Relaxed surfaces of La7Mo7O30 (R-3)

Miller indices refer to the conventional cell with roughly a = 17.3 Å, c = 6.9 Å. A slab's termination, or an adsorbate's site, needn't be the most stable one. Unless it was free, the lattice is the bulk crystal's, which may come from another functional.

A (12-32) slab (21 La, 21 Mo and 90 O atoms, net moment 9 μB), relaxed in r2SCAN+U with the first 38 atoms held:
132
Lattice="10.8743 0 0 -2.8957 18.183 0 0 0 25.9865" pbc="T T F"
O 3.153 2.539 6.5
O -0.531 4.531 6.957
O 6.984 7.249 7.216
O 2.259 0.078 7.54
O 4.955 10.444 7.767
O 1.008 12.07 7.847
O 0.685 2.27 7.879
O 5.634 17.311 7.872
Mo 3 1.749 7.989
O 7.728 13.43 8.008
O -1.004 15.053 8.004
O 0.464 9.315 8.08
O 4.642 0.996 8.245
O 9.596 7.101 8.214
O 4.311 7.354 8.224
Mo -0.506 3.57 8.352
O 4.491 14.816 8.42
La 7.107 11.085 8.531
O 8.602 3.124 8.571
Mo 7.921 7.366 8.631
La 3.409 12.559 8.594
La 0.806 16.776 8.734
Mo 4.067 9.096 8.829
La 0.042 0.176 9.01
La 7.01 1.327 8.966
Mo 0.458 10.844 8.969
Mo 8.461 14.665 8.99
O 3.192 3.334 9.111
O 2.576 10.434 9.229
Mo 4.922 16.33 9.209
La 4.539 5.308 9.307
O -1.318 11.193 9.264
O 3.274 17.12 9.315
O 5.606 12.477 9.443
La 0.75 7.233 9.46
O 7.602 8.913 9.541
O 0.092 4.737 9.609
O 7.114 15.827 9.574
O 7.303 6.063 9.715
O 2.206 1.01 9.978
O 1.825 14.434 9.997
O -1.182 16.676 10.036
O 8.637 0.206 10.116
O 6.173 3.584 10.337
O 10.5 2.216 10.377
O 2.874 8.091 10.402
O 4.925 9.998 10.458
O -1.951 13.842 10.45
O 0.252 9.306 10.685
O 0.862 11.879 10.653
O 2.619 5.51 10.754
O 5.932 1.085 10.949
O 3.566 12.572 10.888
O 4.908 15.935 11.032
La 1.777 3.168 11.081
O 5.015 6.615 11.23
O -0.972 7.006 11.168
O 7.146 11.34 11.161
O 1.011 17.301 11.227
Mo 5.462 12.088 11.292
La 8.486 4.902 11.442
Mo 1.743 13.551 11.549
Mo -0.704 17.759 11.541
O -2.785 17.923 11.475
Mo 9.469 1.157 11.731
La 2.548 10.16 11.709
La 6.422 8.689 11.843
La -1.324 11.821 11.78
Mo 5.83 2.663 11.907
O 8.008 2.611 12.021
Mo 3.321 6.88 11.991
O 4.111 3.165 12.148
O 5.758 13.587 12.186
La 6.886 16.023 12.187
Mo -0.461 8.466 12.255
La 3.304 17.272 12.376
O 2.167 1.166 12.474
O 8.692 9.366 12.521
O 0.113 13.767 12.495
O 1.497 7.839 12.573
O 4.836 11.2 12.799
O 4.242 8.556 12.931
O 2.495 14.875 12.862
O 5.549 18.038 12.856
O 2.281 12.229 13.002
O -0.652 4.667 13.113
O 7.476 6.546 13.101
O 0.142 10.444 13.116
O 8.238 14.247 13.144
O -0.967 16.86 13.127
O 6.346 3.935 13.248
O 10.299 1.885 13.333
O 5.873 1.36 13.395
O 3.162 6.018 13.583
O 1.768 3.458 13.998
O -0.605 7.903 14.042
La 4.095 13.245 14.148
O 4.979 15.695 14.147
O 2.569 9.946 14.229
O 6.364 9.392 14.297
La 0.599 15.157 14.301
La 7.959 2.309 14.445
La 1.074 0.863 14.483
La 4.265 3.919 14.493
O 8.845 11.882 14.458
O 1.959 17.294 14.511
Mo 0.231 4.183 14.586
Mo 4.579 9.627 14.615
Mo 1.174 11.332 14.65
Mo 7.324 6.077 14.846
Mo 8.213 13.547 14.757
La 1.624 7.889 14.918
La 8.913 9.515 14.943
O 7.276 17.358 15.001
O 3.378 1.469 15.19
O 8.35 4.675 15.173
O 5.669 5.7 15.334
O 1.475 13.085 15.27
O 6.568 13.549 15.338
O 4.522 11.201 15.439
Mo 5.567 16.909 15.366
O 7.343 0.15 15.498
Mo 5.002 0.714 15.51
O 0.729 5.594 15.507
O 5.819 2.39 15.716
O -0.406 2.924 15.665
O 0.313 9.951 15.734
O -1.479 14.488 15.664
O 7.916 7.416 15.811
O 4.086 8.42 15.76
O 5.53 16.14 16.868
O 4.874 0.111 17.08

A (12-32) slab with OH added as an adsorbate (1 H, 21 La, 21 Mo and 91 O atoms, net moment 8 μB), relaxed in r2SCAN+U with the first 38 atoms held:
134
Lattice="10.8743 0 0 -2.8957 18.183 0 0 0 25.9865" pbc="T T F"
O 3.153 2.539 6.5
O -0.531 4.531 6.957
O 6.984 7.249 7.216
O 2.259 0.078 7.54
O 4.955 10.444 7.767
O 1.008 12.07 7.847
O 0.685 2.27 7.879
O 5.634 17.311 7.872
Mo 3 1.749 7.989
O 7.728 13.43 8.008
O -1.004 15.053 8.004
O 0.464 9.315 8.08
O 4.642 0.996 8.245
O 9.596 7.101 8.214
O 4.311 7.354 8.224
Mo -0.506 3.57 8.352
O 4.491 14.816 8.42
La 7.107 11.085 8.531
O 8.602 3.124 8.571
Mo 7.921 7.366 8.631
La 3.409 12.559 8.594
La 0.806 16.776 8.734
Mo 4.067 9.096 8.829
La 0.042 0.176 9.01
La 7.01 1.327 8.966
Mo 0.458 10.844 8.969
Mo 8.461 14.665 8.99
O 3.192 3.334 9.111
O 2.576 10.434 9.229
Mo 4.922 16.33 9.209
La 4.539 5.308 9.307
O -1.318 11.193 9.264
O 3.274 17.12 9.315
O 5.606 12.477 9.443
La 0.75 7.233 9.46
O 7.602 8.913 9.541
O 0.092 4.737 9.609
O 7.114 15.827 9.574
O 7.292 6.083 9.737
O 2.194 1.001 9.981
O 1.742 14.384 9.963
O -1.21 16.667 9.99
O 8.631 0.221 10.122
O 6.124 3.567 10.228
O 10.505 2.206 10.373
O 2.876 8.112 10.37
O 4.897 10.033 10.473
O -1.997 13.876 10.494
O 0.871 11.863 10.648
O 0.274 9.306 10.731
O 2.57 5.575 10.852
O 3.464 12.629 10.912
O 5.981 1.075 10.957
O 4.97 15.983 11.04
La 1.765 3.05 11.122
O 7.211 11.241 11.109
O 4.955 6.639 11.242
O -0.926 6.988 11.169
O 0.994 17.271 11.211
Mo 5.469 12.037 11.269
La 8.555 4.893 11.449
Mo -0.734 17.673 11.548
O -2.833 17.878 11.486
Mo 1.793 13.564 11.555
Mo 9.446 1.15 11.715
La 2.585 10.192 11.718
La -1.386 11.813 11.711
Mo 5.821 2.691 11.843
La 6.426 8.706 11.824
O 7.98 2.615 11.987
O 4.098 3.226 12.021
Mo 3.284 6.875 11.99
La 7.003 15.812 12.222
Mo -0.46 8.476 12.271
O 5.77 13.485 12.307
O 0.15 13.761 12.324
La 3.311 17.32 12.445
O 2.132 1.021 12.533
O 1.622 7.775 12.549
O 8.692 9.285 12.526
O 2.503 14.837 12.675
O 4.213 8.516 12.878
O 4.766 11.142 12.91
O 8.37 0.023 12.972
O 2.205 12.251 13.032
O -1.05 16.584 12.976
O -0.627 4.735 13.127
O 7.455 6.482 13.08
O 6.318 3.926 13.201
O 0.02 10.454 13.176
O 8.358 13.775 13.194
O 10.318 1.959 13.284
O 5.645 1.435 13.354
O 3.325 5.977 13.524
O 1.868 3.507 13.78
O -0.507 7.844 14.007
O 4.895 15.671 13.995
La 4.219 13.183 14.134
O 2.562 9.971 14.22
O 6.38 9.383 14.277
La 0.455 15.113 14.283
La 7.865 2.135 14.444
O 7.322 16.814 14.414
O 1.692 17.162 14.397
La 0.798 0.724 14.524
La 4.276 3.696 14.462
Mo 0.386 4.214 14.504
Mo 4.609 9.695 14.577
Mo 1.109 11.299 14.671
Mo 7.275 5.95 14.813
Mo 8.187 13.45 14.927
La 1.711 7.917 14.997
La 8.914 9.385 14.983
O 8.282 4.543 15.144
O 8.782 11.777 15.102
Mo 5.583 16.941 15.132
O 3.261 1.333 15.196
O 4.061 18.046 15.182
O 5.628 5.573 15.319
O 1.223 13.057 15.271
O 6.49 13.579 15.339
O 0.941 5.616 15.424
Mo 4.867 0.524 15.509
O 4.555 11.187 15.526
O -0.136 3.007 15.661
O 4.095 8.426 15.668
O 0.347 9.831 15.749
O -1.557 14.583 15.684
O 9.425 0.6 15.792
O 5.733 2.171 15.779
O 7.896 7.294 15.775
O 5.624 16.209 16.648
H 9.304 0.782 16.732
O 1.791 18.033 17.044

A (12-32) slab with OH added as an adsorbate (1 H, 21 La, 21 Mo and 91 O atoms, net moment 8 μB), relaxed in r2SCAN+U with the first 38 atoms held:
134
Lattice="10.8743 0 0 -2.8957 18.183 0 0 0 25.9865" pbc="T T F"
O 3.153 2.539 6.5
O -0.531 4.531 6.957
O 6.984 7.249 7.216
O 2.259 0.078 7.54
O 4.955 10.444 7.767
O 1.008 12.07 7.847
O 0.685 2.27 7.879
O 5.634 17.311 7.872
Mo 3 1.749 7.989
O 7.728 13.43 8.008
O -1.004 15.053 8.004
O 0.464 9.315 8.08
O 4.642 0.996 8.245
O 9.596 7.101 8.214
O 4.311 7.354 8.224
Mo -0.506 3.57 8.352
O 4.491 14.816 8.42
La 7.107 11.085 8.531
O 8.602 3.124 8.571
Mo 7.921 7.366 8.631
La 3.409 12.559 8.594
La 0.806 16.776 8.734
Mo 4.067 9.096 8.829
La 0.042 0.176 9.01
La 7.01 1.327 8.966
Mo 0.458 10.844 8.969
Mo 8.461 14.665 8.99
O 3.192 3.334 9.111
O 2.576 10.434 9.229
Mo 4.922 16.33 9.209
La 4.539 5.308 9.307
O -1.318 11.193 9.264
O 3.274 17.12 9.315
O 5.606 12.477 9.443
La 0.75 7.233 9.46
O 7.602 8.913 9.541
O 0.092 4.737 9.609
O 7.114 15.827 9.574
O 7.281 6.097 9.748
O 1.748 14.391 9.946
O 2.198 0.989 9.986
O -1.218 16.658 9.978
O 8.628 0.237 10.123
O 6.128 3.577 10.225
O 10.513 2.193 10.362
O 2.875 8.109 10.373
O 4.943 9.992 10.451
O -2.025 13.9 10.519
O 0.886 11.862 10.638
O 0.276 9.318 10.742
O 2.542 5.569 10.866
O 3.474 12.659 10.921
O 5.968 1.084 10.952
O 4.994 16.008 11.04
La 1.75 3.03 11.131
O 7.243 11.261 11.085
O -0.932 6.999 11.162
O 0.986 17.252 11.209
O 4.933 6.627 11.252
Mo 5.5 11.99 11.255
La 8.555 4.882 11.441
Mo 1.82 13.584 11.545
Mo -0.744 17.659 11.542
O -2.842 17.866 11.484
Mo 9.441 1.147 11.72
La 2.584 10.196 11.706
La -1.356 11.83 11.697
Mo 5.813 2.701 11.84
La 6.43 8.649 11.818
O 7.979 2.621 11.984
O 4.094 3.245 12.012
Mo 3.254 6.86 11.99
La 7.045 15.719 12.21
Mo -0.478 8.481 12.272
O 5.817 13.519 12.303
O 0.17 13.772 12.299
La 3.31 17.336 12.438
O 2.146 0.998 12.537
O 1.62 7.777 12.549
O 8.679 9.287 12.52
O 2.513 14.859 12.668
O 4.783 11.168 12.813
O 4.219 8.534 12.885
O -1.07 16.543 12.95
O 8.35 0.092 13.008
O 2.216 12.261 13.036
O -0.624 4.757 13.113
O 7.45 6.485 13.063
O 10.363 1.995 13.246
O 6.316 3.937 13.199
O -0.024 10.474 13.208
O 5.63 1.451 13.349
O 8.452 13.639 13.277
O 3.321 5.994 13.541
O 1.872 3.523 13.771
O -0.513 7.848 14.002
O 4.895 15.709 13.96
La 4.28 13.25 14.054
O 6.367 9.394 14.25
O 2.562 9.96 14.195
La 0.424 15.11 14.268
O 7.322 16.835 14.374
O 1.68 17.173 14.39
La 0.79 0.734 14.515
La 7.847 2.153 14.451
La 4.276 3.699 14.465
Mo 0.381 4.22 14.489
Mo 4.59 9.669 14.567
Mo 1.115 11.305 14.675
Mo 7.279 5.964 14.802
La 1.694 7.919 15.006
La 8.912 9.415 14.984
Mo 8.202 13.433 15.022
O 8.291 4.564 15.137
Mo 5.59 16.972 15.1
O 3.257 1.346 15.193
O 4.05 18.06 15.186
O 5.636 5.584 15.317
O 1.145 13.056 15.266
O 6.492 13.657 15.327
O 0.931 5.619 15.416
O 4.546 11.212 15.433
O 8.705 11.765 15.386
Mo 4.858 0.526 15.504
O -0.142 3.015 15.649
O 4.098 8.448 15.71
O 0.361 9.822 15.748
O -1.559 14.618 15.724
O 9.425 0.626 15.775
O 5.724 2.183 15.774
O 7.897 7.317 15.754
O 5.647 16.241 16.617
H 9.316 0.776 16.72
O 1.778 18.038 17.039

A (12-32) slab (21 La, 21 Mo and 90 O atoms, net moment 9 μB), relaxed in r2SCAN+U with the first 38 atoms held:
132
Lattice="10.8743 0 0 -2.8957 18.183 0 0 0 25.9865" pbc="T T F"
O 3.153 2.539 6.5
O -0.531 4.531 6.957
O 6.984 7.249 7.216
O 2.259 0.078 7.54
O 4.955 10.444 7.767
O 1.008 12.07 7.847
O 0.685 2.27 7.879
O 5.634 17.311 7.872
Mo 3 1.749 7.989
O 7.728 13.43 8.008
O -1.004 15.053 8.004
O 0.464 9.315 8.08
O 4.642 0.996 8.245
O 9.596 7.101 8.214
O 4.311 7.354 8.224
Mo -0.506 3.57 8.352
O 4.491 14.816 8.42
La 7.107 11.085 8.531
O 8.602 3.124 8.571
Mo 7.921 7.366 8.631
La 3.409 12.559 8.594
La 0.806 16.776 8.734
Mo 4.067 9.096 8.829
La 0.042 0.176 9.01
La 7.01 1.327 8.966
Mo 0.458 10.844 8.969
Mo 8.461 14.665 8.99
O 3.192 3.334 9.111
O 2.576 10.434 9.229
Mo 4.922 16.33 9.209
La 4.539 5.308 9.307
O -1.318 11.193 9.264
O 3.274 17.12 9.315
O 5.606 12.477 9.443
La 0.75 7.233 9.46
O 7.602 8.913 9.541
O 0.092 4.737 9.609
O 7.114 15.827 9.574
O 7.299 6.079 9.735
O 2.201 1.001 9.996
O 1.719 14.407 9.975
O -1.182 16.672 10.019
O 8.659 0.237 10.1
O 6.126 3.573 10.22
O -0.354 2.221 10.342
O 2.885 8.103 10.388
O 4.934 10.002 10.445
O -1.949 13.849 10.458
O 0.295 9.307 10.703
O 0.878 11.875 10.653
O 2.561 5.569 10.857
O 3.47 12.68 10.918
O 5.98 1.089 10.965
O 4.93 15.992 11.042
O -0.945 7.017 11.14
O 7.238 11.276 11.105
La 1.718 3.119 11.158
O 1.018 17.276 11.225
O 4.943 6.616 11.264
Mo 5.494 12.027 11.267
La 8.631 4.881 11.422
Mo -0.697 17.737 11.526
O -2.792 17.905 11.493
Mo 1.801 13.573 11.555
Mo 9.479 1.171 11.71
La 2.582 10.197 11.712
La -1.372 11.842 11.748
Mo 5.824 2.713 11.837
La 6.428 8.707 11.815
O 8.012 2.626 11.971
O 4.101 3.242 12.044
Mo 3.276 6.864 11.995
Mo -0.458 8.5 12.242
O 5.803 13.528 12.324
La 6.886 15.976 12.274
O 0.16 13.761 12.359
O 2.207 1.125 12.495
O 1.6 7.769 12.541
O 8.701 9.323 12.5
La 3.322 17.331 12.492
O 2.496 14.855 12.686
O -0.306 4.601 12.793
O 4.788 11.16 12.822
O 8.404 0.006 12.892
O 4.207 8.516 12.88
O 7.419 6.554 12.982
O 2.237 12.252 13.038
O 0.083 10.43 13.124
O -0.97 16.793 13.09
O 6.357 3.931 13.188
O 8.381 14.176 13.184
O 10.39 1.955 13.253
O 5.701 1.463 13.367
O 3.281 5.989 13.554
O -0.541 7.855 13.98
O 4.895 15.72 14.031
O 1.821 3.372 14.063
La 4.281 13.26 14.079
O 2.554 9.925 14.212
O 6.351 9.368 14.27
La 0.483 15.156 14.276
La 7.899 2.151 14.406
La 1.072 0.794 14.483
La 4.321 3.634 14.506
Mo 0.213 4.085 14.457
O 1.797 17.153 14.505
Mo 4.572 9.646 14.585
O 8.8 11.84 14.607
O 8.597 4.619 14.738
Mo 7.404 5.955 14.687
Mo 1.126 11.306 14.651
O 7.357 17.168 14.708
Mo 8.227 13.535 14.817
La 8.928 9.449 14.936
La 1.648 7.86 14.955
O 3.418 1.325 15.223
O 7.043 0.028 15.261
O 0.662 5.534 15.348
O 5.841 5.468 15.327
O 1.194 13.047 15.257
O 6.556 13.631 15.336
Mo 5.615 16.911 15.319
O 4.537 11.183 15.457
Mo 5.054 0.529 15.598
O -0.427 2.856 15.592
O 7.999 7.276 15.679
O 4.074 8.402 15.702
O 0.31 9.844 15.718
O -1.483 14.49 15.731
O 5.815 2.264 15.798
O 5.566 16.436 16.943
O 1.954 18.103 17.152

A (12-32) slab with O added as an adsorbate (21 La, 21 Mo and 91 O atoms, net moment 7 μB), relaxed in r2SCAN+U with the first 38 atoms held:
133
Lattice="10.8743 0 0 -2.8957 18.183 0 0 0 25.9865" pbc="T T F"
O 3.153 2.539 6.5
O -0.531 4.531 6.957
O 6.984 7.249 7.216
O 2.259 0.078 7.54
O 4.955 10.444 7.767
O 1.008 12.07 7.847
O 0.685 2.27 7.879
O 5.634 17.311 7.872
Mo 3 1.749 7.989
O 7.728 13.43 8.008
O -1.004 15.053 8.004
O 0.464 9.315 8.08
O 4.642 0.996 8.245
O 9.596 7.101 8.214
O 4.311 7.354 8.224
Mo -0.506 3.57 8.352
O 4.491 14.816 8.42
La 7.107 11.085 8.531
O 8.602 3.124 8.571
Mo 7.921 7.366 8.631
La 3.409 12.559 8.594
La 0.806 16.776 8.734
Mo 4.067 9.096 8.829
La 0.042 0.176 9.01
La 7.01 1.327 8.966
Mo 0.458 10.844 8.969
Mo 8.461 14.665 8.99
O 3.192 3.334 9.111
O 2.576 10.434 9.229
Mo 4.922 16.33 9.209
La 4.539 5.308 9.307
O -1.318 11.193 9.264
O 3.274 17.12 9.315
O 5.606 12.477 9.443
La 0.75 7.233 9.46
O 7.602 8.913 9.541
O 0.092 4.737 9.609
O 7.114 15.827 9.574
O 7.287 6.088 9.744
O 2.163 1.026 10.013
O 1.755 14.402 9.953
O -1.211 16.693 9.99
O 8.696 0.305 10.075
O 6.135 3.531 10.198
O 10.475 2.211 10.408
O 2.873 8.115 10.372
O 4.944 9.998 10.449
O -2.019 13.903 10.519
O 0.891 11.867 10.635
O 0.279 9.324 10.739
O 2.555 5.572 10.867
O 3.479 12.67 10.92
O 6.072 1.059 10.995
O 5.002 16.052 11.037
O 7.246 11.263 11.086
La 1.77 3.074 11.189
O 4.943 6.635 11.245
O -0.952 7.02 11.162
O 1.02 17.301 11.211
Mo 5.499 11.982 11.255
La 8.529 4.933 11.508
Mo -0.7 17.7 11.544
O 8.008 17.933 11.498
Mo 1.832 13.592 11.554
Mo 9.484 1.182 11.712
La 2.577 10.202 11.704
La -1.348 11.839 11.697
Mo 5.843 2.697 11.84
La 6.431 8.671 11.825
O 8.081 2.616 11.969
O 4.115 3.239 11.994
Mo 3.27 6.871 11.999
La 7.037 15.702 12.24
Mo -0.478 8.495 12.274
O 5.84 13.536 12.291
O 0.177 13.784 12.291
O 8.686 9.314 12.525
La 3.339 17.306 12.526
O 2.172 1.011 12.568
O 1.618 7.775 12.551
O 2.529 14.873 12.678
O 8.483 0.119 12.846
O 4.788 11.18 12.802
O 4.219 8.537 12.883
O -1.068 16.556 12.909
O -0.494 4.751 13.001
O 2.228 12.28 13.041
O 6.39 3.97 13.116
O 7.425 6.563 13.08
O 10.453 2.008 13.187
O -0.009 10.483 13.201
O 8.494 13.629 13.31
O 5.632 1.502 13.356
O 3.335 5.993 13.538
O 1.922 3.515 13.841
O 4.996 15.799 13.901
O -0.518 7.856 14.001
La 4.328 13.349 14.04
O 2.563 9.964 14.184
O 6.359 9.425 14.253
La 0.392 15.115 14.271
O 7.42 16.711 14.382
O 1.652 17.158 14.394
La 0.734 0.659 14.549
La 4.326 3.63 14.469
Mo 0.394 4.221 14.465
La 7.949 2.158 14.56
Mo 4.581 9.702 14.572
Mo 1.12 11.316 14.672
Mo 7.292 5.998 14.807
O 8.367 4.622 15.041
La 1.695 7.922 15.004
La 8.917 9.433 14.995
O 4.045 18.048 15.028
Mo 8.21 13.438 15.053
O 3.332 1.342 15.229
Mo 5.71 17.057 15.166
O 5.676 5.532 15.329
O 1.104 13.062 15.259
O 6.494 13.662 15.332
O 0.895 5.626 15.412
O 4.532 11.251 15.416
O 8.696 11.769 15.433
Mo 4.924 0.501 15.516
O 9.397 0.57 15.525
O -0.249 3.028 15.576
O 4.097 8.479 15.718
O 0.363 9.83 15.74
O 5.805 2.166 15.786
O 7.887 7.338 15.785
O -1.552 14.613 15.768
O 5.66 16.259 16.644
O 1.879 18.002 17.049

A (12-32) slab with O added as an adsorbate (21 La, 21 Mo and 91 O atoms, net moment 7 μB), relaxed in r2SCAN+U with the first 38 atoms held:
133
Lattice="10.8743 0 0 -2.8957 18.183 0 0 0 25.9865" pbc="T T F"
O 3.153 2.539 6.5
O -0.531 4.531 6.957
O 6.984 7.249 7.216
O 2.259 0.078 7.54
O 4.955 10.444 7.767
O 1.008 12.07 7.847
O 0.685 2.27 7.879
O 5.634 17.311 7.872
Mo 3 1.749 7.989
O 7.728 13.43 8.008
O -1.004 15.053 8.004
O 0.464 9.315 8.08
O 4.642 0.996 8.245
O 9.596 7.101 8.214
O 4.311 7.354 8.224
Mo -0.506 3.57 8.352
O 4.491 14.816 8.42
La 7.107 11.085 8.531
O 8.602 3.124 8.571
Mo 7.921 7.366 8.631
La 3.409 12.559 8.594
La 0.806 16.776 8.734
Mo 4.067 9.096 8.829
La 0.042 0.176 9.01
La 7.01 1.327 8.966
Mo 0.458 10.844 8.969
Mo 8.461 14.665 8.99
O 3.192 3.334 9.111
O 2.576 10.434 9.229
Mo 4.922 16.33 9.209
La 4.539 5.308 9.307
O -1.318 11.193 9.264
O 3.274 17.12 9.315
O 5.606 12.477 9.443
La 0.75 7.233 9.46
O 7.602 8.913 9.541
O 0.092 4.737 9.609
O 7.114 15.827 9.574
O 7.296 6.112 9.764
O 1.762 14.382 9.949
O 2.206 1 9.998
O -1.202 16.669 9.991
O 8.642 0.243 10.102
O 6.134 3.586 10.233
O 10.519 2.192 10.319
O 2.854 8.139 10.414
O 4.947 9.991 10.441
O -1.987 13.856 10.482
O 0.881 11.852 10.636
O 0.224 9.275 10.701
O 2.545 5.649 10.827
O 3.47 12.648 10.92
O 5.989 1.072 10.978
O 4.96 16.006 11.037
La 1.709 3.043 11.15
O 7.237 11.244 11.125
O 1.007 17.264 11.224
O 4.979 6.576 11.297
O -0.96 7.038 11.298
Mo 5.488 12.005 11.263
Mo -0.713 17.701 11.543
O -2.824 17.9 11.506
La 8.314 4.831 11.598
Mo 1.839 13.609 11.561
Mo 9.45 1.172 11.706
La 2.541 10.247 11.732
La -1.342 11.857 11.718
Mo 5.779 2.681 11.849
La 6.426 8.735 11.826
O 7.951 2.588 12.035
O 4.062 3.251 11.991
Mo 3.326 6.928 11.956
La 6.983 15.815 12.243
Mo -0.448 8.451 12.28
O 5.814 13.518 12.3
O 0.179 13.778 12.29
O 2.167 1.029 12.546
O 8.8 9.327 12.503
La 3.355 17.331 12.533
O 1.475 7.906 12.565
O 2.528 14.885 12.667
O 4.18 8.532 12.83
O 4.773 11.17 12.83
O 8.421 0.051 12.952
O -0.638 4.776 13.04
O -1.047 16.601 12.976
O 6.307 4.028 13.106
O 7.358 6.612 13.116
O 0.171 10.41 13.067
O 2.236 12.307 13.065
O 10.417 2.034 13.184
O 8.449 13.813 13.206
O 5.566 1.525 13.375
O 3.154 6.109 13.514
O 1.853 3.534 13.835
O -0.583 7.835 14.023
O 4.952 15.749 13.956
La 4.33 13.364 14.077
O 6.353 9.421 14.209
O 2.597 9.989 14.227
La 0.385 15.155 14.257
O 7.396 16.67 14.428
O 1.649 17.135 14.423
La 0.691 0.626 14.487
La 4.257 3.568 14.471
Mo 0.314 4.23 14.454
La 7.916 2.104 14.552
Mo 4.577 9.745 14.589
Mo 1.091 11.313 14.657
Mo 7.152 6.001 14.827
Mo 8.219 13.434 14.919
La 1.688 7.894 14.979
La 8.862 9.347 15.049
O 8.778 11.73 15.009
O 8.201 4.622 15.078
O 3.997 18.041 15.093
O 3.285 1.303 15.233
Mo 5.678 17.055 15.186
O 5.517 5.554 15.31
O 1.044 13.025 15.274
O 6.521 13.573 15.323
O 0.825 5.649 15.39
O 4.591 11.245 15.494
Mo 4.886 0.478 15.557
O 9.382 0.553 15.55
O -0.357 3.081 15.582
O 4.117 8.469 15.685
O 0.299 9.821 15.696
O -1.54 14.52 15.744
O 5.739 2.152 15.81
O 7.757 7.328 15.835
O 5.626 16.249 16.663
O 1.813 17.988 17.09

A (12-32) slab with O added as an adsorbate (21 La, 21 Mo and 91 O atoms, net moment 7 μB), relaxed in r2SCAN+U with the first 38 atoms held:
133
Lattice="10.8743 0 0 -2.8957 18.183 0 0 0 25.9865" pbc="T T F"
O 3.153 2.539 6.5
O -0.531 4.531 6.957
O 6.984 7.249 7.216
O 2.259 0.078 7.54
O 4.955 10.444 7.767
O 1.008 12.07 7.847
O 0.685 2.27 7.879
O 5.634 17.311 7.872
Mo 3 1.749 7.989
O 7.728 13.43 8.008
O -1.004 15.053 8.004
O 0.464 9.315 8.08
O 4.642 0.996 8.245
O 9.596 7.101 8.214
O 4.311 7.354 8.224
Mo -0.506 3.57 8.352
O 4.491 14.816 8.42
La 7.107 11.085 8.531
O 8.602 3.124 8.571
Mo 7.921 7.366 8.631
La 3.409 12.559 8.594
La 0.806 16.776 8.734
Mo 4.067 9.096 8.829
La 0.042 0.176 9.01
La 7.01 1.327 8.966
Mo 0.458 10.844 8.969
Mo 8.461 14.665 8.99
O 3.192 3.334 9.111
O 2.576 10.434 9.229
Mo 4.922 16.33 9.209
La 4.539 5.308 9.307
O -1.318 11.193 9.264
O 3.274 17.12 9.315
O 5.606 12.477 9.443
La 0.75 7.233 9.46
O 7.602 8.913 9.541
O 0.092 4.737 9.609
O 7.114 15.827 9.574
O 7.269 6.111 9.755
O 2.209 0.981 10.01
O 1.759 14.384 9.957
O -1.211 16.66 9.962
O 8.652 0.256 10.095
O 6.123 3.575 10.215
O 10.516 2.204 10.322
O 2.86 8.102 10.367
O 4.933 9.984 10.455
O -2.024 13.903 10.525
O 0.899 11.856 10.635
O 0.266 9.355 10.808
O 2.5 5.564 10.91
O 6.008 1.067 10.982
O 3.475 12.648 10.951
O 4.985 16.016 11.035
O 7.247 11.241 11.062
La 1.72 2.99 11.18
O -0.926 6.993 11.157
O 0.991 17.226 11.224
O 4.904 6.643 11.274
Mo 5.52 11.987 11.257
La 8.503 4.818 11.453
Mo 1.831 13.579 11.546
Mo -0.734 17.655 11.543
O -2.828 17.881 11.489
Mo 9.451 1.163 11.705
La 2.644 10.191 11.688
La -1.379 11.868 11.662
Mo 5.807 2.689 11.844
La 6.436 8.624 11.822
O 7.977 2.608 11.998
O 4.084 3.248 11.99
Mo 3.223 6.836 12.001
Mo -0.521 8.444 12.261
O 5.899 13.523 12.284
O 0.177 13.778 12.274
La 7.02 15.773 12.26
O 8.67 9.275 12.518
La 3.346 17.316 12.537
O 2.173 0.953 12.578
O 1.65 7.833 12.573
O 2.539 14.802 12.708
O 4.805 11.192 12.806
O 4.236 8.594 12.922
O -1.092 16.467 12.908
O 8.402 0.083 12.955
O -0.578 4.767 13.028
O 7.425 6.501 13.029
O 2.157 12.203 13.078
O 10.458 2.034 13.159
O 6.317 3.958 13.161
O 5.565 1.491 13.362
O -0.198 10.657 13.372
O 8.548 13.485 13.39
O 3.306 6.045 13.582
O 1.892 3.544 13.8
O 4.986 15.753 13.915
O -0.489 7.874 14
La 4.417 13.375 14.05
La 0.331 15.136 14.231
O 6.42 9.43 14.266
O 2.554 10.001 14.262
Mo 0.356 4.206 14.449
O 7.401 16.717 14.416
O 1.585 17.105 14.397
La 7.862 2.101 14.525
La 4.293 3.589 14.475
La 0.668 0.676 14.553
Mo 4.652 9.699 14.568
Mo 1.123 11.245 14.614
Mo 7.272 5.952 14.767
La 1.737 7.857 15.017
La 8.921 9.432 15.024
O 8.322 4.572 15.055
Mo 8.228 13.385 15.132
O 3.96 17.993 15.062
O 3.265 1.296 15.23
Mo 5.671 17.065 15.171
O 5.649 5.535 15.309
O 0.862 5.619 15.393
O 4.572 11.26 15.398
O 0.959 12.808 15.397
O 6.512 13.682 15.35
Mo 4.853 0.455 15.535
O 9.334 0.571 15.561
O -0.229 3.004 15.583
O 8.615 11.729 15.642
O 7.892 7.31 15.716
O 4.141 8.497 15.723
O 0.407 9.784 15.732
O 5.727 2.114 15.81
O -1.514 14.582 15.79
O 5.619 16.255 16.645
O 1.784 17.953 17.063
